Relaxed structures from a DFT study of these cases:
- Pd (Fm-3m)
- pseudomorphic Pd on Pt(111)

They can include metastable forms and reference structures, such as a clean host or a free molecule. Learned potentials proposed many of the starting structures, and made any amorphous part.

Whole layers (PdPt8, net moment 1.1 μB), relaxed in r2SCAN+rVV10 with the first 2 atoms held:
9
Lattice="2.7759 0 0 1.3879 2.404 0 0 0 37.9" pbc="T T F"
Pt 1.388 0.801 2
Pt 2.776 1.603 4.266
Pt 0.001 0.001 6.521
Pt 1.391 0.803 8.779
Pt 2.779 1.605 11.045
Pt 0.004 0.002 13.311
Pt 1.391 0.803 15.572
Pt 2.779 1.605 17.84
Pd 0.003 0.002 20.095

Whole layers (PdPt8), relaxed in r2SCAN+rVV10 with the first 2 atoms held:
9
Lattice="2.7759 0 0 1.3879 2.404 0 0 0 37.9" pbc="T T F"
Pt 1.388 0.801 2
Pt 2.776 1.603 4.266
Pt 0 0 6.521
Pt 1.388 0.801 8.781
Pt 2.776 1.603 11.047
Pt 1.388 2.404 13.313
Pt 1.388 0.801 15.572
Pt 2.776 1.602 17.849
Pd 1.389 0.8 20.126

Whole layers (PdPt8), relaxed in PBEsol with the first 2 atoms held:
9
Lattice="2.7707 0 0 1.3854 2.3995 0 0 0 37.8295" pbc="T T F"
Pt 1.385 0.8 1.996
Pt 2.771 1.6 4.259
Pt 0 0 6.509
Pt 1.386 0.8 8.765
Pt 2.771 1.6 11.028
Pt 0.001 0 13.29
Pt 1.386 0.8 15.547
Pt 2.771 1.6 17.808
Pd 0.001 0 20.048

Whole layers (PdPt8), relaxed in rev-vdW-DF2 with the first 2 atoms held:
9
Lattice="2.7964 0 0 1.3982 2.4218 0 0 0 38.1801" pbc="T T F"
Pt 1.398 0.807 2.015
Pt 2.796 1.615 4.298
Pt 0.001 0 6.569
Pt 1.399 0.808 8.845
Pt 2.798 1.615 11.128
Pt 0.001 0.001 13.411
Pt 1.399 0.808 15.688
Pt 2.798 1.615 17.971
Pd 0.001 0.001 20.237

Whole layers (PdPt8), relaxed in RPBE with the first 2 atoms held:
9
Lattice="2.8235 0 0 1.4117 2.4452 0 0 0 38.5496" pbc="T T F"
Pt 1.412 0.815 2.034
Pt 2.823 1.63 4.34
Pt 0 0 6.631
Pt 1.412 0.816 8.929
Pt 2.825 1.631 11.235
Pt 0.001 0.001 13.54
Pt 1.413 0.816 15.839
Pt 2.825 1.631 18.144
Pd 0.001 0.001 20.445

Whole layers (Pd2Pt8, net moment 1.6 μB), relaxed in r2SCAN+rVV10 with the first 2 atoms held:
10
Lattice="2.7759 0 0 1.3879 2.404 0 0 0 37.9" pbc="T T F"
Pt 1.388 0.801 2
Pt 2.776 1.603 4.266
Pt 0 0 6.521
Pt 1.388 0.801 8.781
Pt 2.776 1.603 11.047
Pt 0 0 13.316
Pt 1.388 0.802 15.584
Pt 2.776 1.603 17.858
Pd 0 0 20.091
Pd 1.388 0.801 22.324

Whole layers (Pd2Pt8, net moment 1.9 μB), relaxed in r2SCAN+rVV10 with the first 2 atoms held:
10
Lattice="2.7759 0 0 1.3879 2.404 0 0 0 37.9" pbc="T T F"
Pt 1.388 0.801 2
Pt 2.776 1.603 4.266
Pt 0 0 6.521
Pt 1.388 0.801 8.781
Pt 2.777 1.603 11.049
Pt 0.001 0.001 13.318
Pt 1.389 0.802 15.586
Pt 2.777 1.603 17.859
Pd 0.001 0.001 20.104
Pd 2.776 1.603 22.359

Whole layers (Pd2Pt8), relaxed in PBEsol with the first 2 atoms held:
10
Lattice="2.7707 0 0 1.3854 2.3995 0 0 0 37.8295" pbc="T T F"
Pt 1.385 0.8 1.996
Pt 2.771 1.6 4.259
Pt 0 0 6.508
Pt 1.385 0.8 8.763
Pt 2.771 1.6 11.025
Pt 0 0 13.288
Pt 1.386 0.8 15.548
Pt 2.771 1.6 17.81
Pd 0 0 20.032
Pd 1.386 0.8 22.251

Whole layers (Pd2Pt8), relaxed in rev-vdW-DF2 with the first 2 atoms held:
10
Lattice="2.7964 0 0 1.3982 2.4218 0 0 0 38.1801" pbc="T T F"
Pt 1.398 0.807 2.015
Pt 2.796 1.615 4.298
Pt 0 0 6.569
Pt 1.398 0.807 8.845
Pt 2.796 1.615 11.127
Pt 0 0 13.411
Pt 1.398 0.807 15.691
Pt 2.796 1.615 17.977
Pd 0 0 20.223
Pd 1.398 0.807 22.469

Whole layers (Pd2Pt8), relaxed in RPBE with the first 2 atoms held:
10
Lattice="2.8235 0 0 1.4117 2.4452 0 0 0 38.5496" pbc="T T F"
Pt 1.412 0.815 2.034
Pt 2.823 1.63 4.34
Pt 0 0 6.631
Pt 1.412 0.815 8.929
Pt 2.824 1.63 11.234
Pt 0 0 13.54
Pt 1.412 0.815 15.843
Pt 2.823 1.63 18.152
Pd 0 0 20.433
Pd 1.412 0.815 22.73

Whole layers (Pd3Pt8, net moment 2.6 μB), relaxed in r2SCAN+rVV10 with the first 2 atoms held:
11
Lattice="2.7759 0 0 1.3879 2.404 0 0 0 37.9" pbc="T T F"
Pt 1.388 0.801 2
Pt 2.776 1.603 4.266
Pt 4.163 2.404 6.521
Pt 1.386 0.801 8.782
Pt 2.773 1.602 11.05
Pt 4.161 2.404 13.318
Pt 1.384 0.801 15.587
Pt 2.772 1.603 17.866
Pd 2.771 0 20.114
Pd 1.383 0.802 22.329
Pd 2.771 1.604 24.564

Whole layers (Pd3Pt8, net moment 2.4 μB), relaxed in r2SCAN+rVV10 with the first 2 atoms held:
11
Lattice="2.7759 0 0 1.3879 2.404 0 0 0 37.9" pbc="T T F"
Pt 1.388 0.801 2
Pt 2.776 1.603 4.266
Pt 0 0 6.521
Pt 1.389 0.801 8.782
Pt 2.776 1.602 11.05
Pt 1.389 2.403 13.318
Pt 1.389 0.801 15.587
Pt 2.778 1.602 17.866
Pd 1.39 2.403 20.112
Pd 1.39 0.8 22.337
Pd 1.39 2.403 24.587

Whole layers (Pd3Pt8), relaxed in PBEsol with the first 2 atoms held:
11
Lattice="2.7707 0 0 1.3854 2.3995 0 0 0 37.8295" pbc="T T F"
Pt 1.385 0.8 1.996
Pt 2.771 1.6 4.259
Pt 0 0 6.509
Pt 1.386 0.8 8.764
Pt 2.772 1.6 11.027
Pt 0.002 0 13.29
Pt 1.388 0.8 15.552
Pt 2.774 1.6 17.82
Pd 0.003 0 20.05
Pd 1.389 0.8 22.253
Pd 2.774 1.6 24.475

Whole layers (Pd3Pt8), relaxed in rev-vdW-DF2 with the first 2 atoms held:
11
Lattice="2.7964 0 0 1.3982 2.4218 0 0 0 38.1801" pbc="T T F"
Pt 1.398 0.807 2.015
Pt 2.796 1.615 4.298
Pt 0 0 6.569
Pt 1.398 0.807 8.845
Pt 2.796 1.615 11.129
Pt 2.796 0 13.412
Pt 1.397 0.807 15.696
Pt 2.796 1.615 17.986
Pd 2.795 0 20.24
Pd 1.397 0.807 22.467
Pd 2.795 1.615 24.719

Whole layers (Pd3Pt8, net moment 0.7 μB), relaxed in RPBE with the first 2 atoms held:
11
Lattice="2.8235 0 0 1.4117 2.4452 0 0 0 38.5496" pbc="T T F"
Pt 1.412 0.815 2.034
Pt 2.823 1.63 4.34
Pt 1.412 2.445 6.631
Pt 1.412 0.815 8.929
Pt 2.823 1.63 11.235
Pt 0 0 13.541
Pt 1.412 0.815 15.846
Pt 2.824 1.63 18.16
Pd 0 0 20.453
Pd 1.412 0.815 22.73
Pd 2.824 1.63 25.029

Whole layers (PdPt8, net moment 1.7 μB), relaxed in r2SCAN+rVV10 with the first 2 atoms held:
9
Lattice="2.7759 0 0 1.3879 2.404 0 0 0 37.9" pbc="T T F"
Pt 1.388 0.801 2
Pt 2.776 1.603 4.266
Pt 0 0 6.522
Pt 1.388 0.801 8.782
Pt 2.776 1.603 11.05
Pt 2.775 0 13.32
Pt 1.388 0.801 15.593
Pd 2.776 1.603 17.821
Pt 2.776 0 20.081

Whole layers (PdPt8, net moment 1.8 μB), relaxed in r2SCAN+rVV10 with the first 2 atoms held:
9
Lattice="2.7759 0 0 1.3879 2.404 0 0 0 37.9" pbc="T T F"
Pt 1.388 0.801 2
Pt 2.776 1.603 4.266
Pt 0 0 6.522
Pt 1.388 0.801 8.782
Pt 2.776 1.603 11.05
Pt 0 0 13.32
Pt 1.388 0.801 15.59
Pd 2.776 1.603 17.834
Pt 1.388 0.801 20.119

Whole layers (PdPt8), relaxed in PBEsol with the first 2 atoms held:
9
Lattice="2.7707 0 0 1.3854 2.3995 0 0 0 37.8295" pbc="T T F"
Pt 1.385 0.8 1.996
Pt 2.771 1.6 4.259
Pt 0 0 6.51
Pt 1.385 0.8 8.765
Pt 2.771 1.6 11.028
Pt 0 0 13.29
Pt 1.385 0.8 15.549
Pd 2.771 1.6 17.766
Pt 0 0 20.011

Whole layers (PdPt8), relaxed in rev-vdW-DF2 with the first 2 atoms held:
9
Lattice="2.7964 0 0 1.3982 2.4218 0 0 0 38.1801" pbc="T T F"
Pt 1.398 0.807 2.015
Pt 2.796 1.615 4.298
Pt 0 0 6.569
Pt 1.398 0.807 8.845
Pt 2.796 1.615 11.129
Pt 0 0 13.412
Pt 1.398 0.807 15.695
Pd 2.796 1.615 17.936
Pt 0 0 20.206

Whole layers (PdPt8), relaxed in RPBE with the first 2 atoms held:
9
Lattice="2.8235 0 0 1.4117 2.4452 0 0 0 38.5496" pbc="T T F"
Pt 1.412 0.815 2.034
Pt 2.823 1.63 4.34
Pt 0 0 6.632
Pt 1.412 0.815 8.93
Pt 2.823 1.63 11.236
Pt 0 0 13.54
Pt 1.412 0.815 15.847
Pd 2.823 1.63 18.121
Pt 0 0 20.43
